Relaxed structures: Li2CuS2

The Li and Cu atoms of Li2CuS2 were arranged in different patterns on the sites that they share. All patterns used one cell of 10 atoms with 6 of these sites, and the atoms and the lattice relaxed.

Li2CuS2 (P-4m2), P-4m2 order with 67% unlike pairs, relaxed in PBE (GPAW):
{"group": "P-4m2", "cell": {"a": 3.828, "c": 5.92}, "sites": [["Cu", "1c", 0.5, 0.5, 0.5], ["Li", "1a", 0, 0, 0], ["Li", "1d", 0, 0, 0.5], ["S", "2g", 0, 0.5, 0.7314]]}

Li2CuS2 (P-4m2), P-4m2 order with 100% unlike pairs, relaxed in PBE (GPAW):
{"group": "P-4m2", "cell": {"a": 3.869, "c": 5.896}, "sites": [["Cu", "1d", 0, 0, 0.5], ["Li", "1a", 0, 0, 0], ["Li", "1c", 0.5, 0.5, 0.5], ["S", "2g", 0, 0.5, 0.7267]]}

Li2CuS2 (P-4m2), P-4m2 order with 33% unlike pairs, relaxed in PBE (GPAW):
{"group": "P-4m2", "cell": {"a": 3.922, "c": 5.399}, "sites": [["Cu", "1a", 0, 0, 0], ["Li", "1c", 0.5, 0.5, 0.5], ["Li", "1d", 0, 0, 0.5], ["S", "2g", 0, 0.5, 0.7664]]}
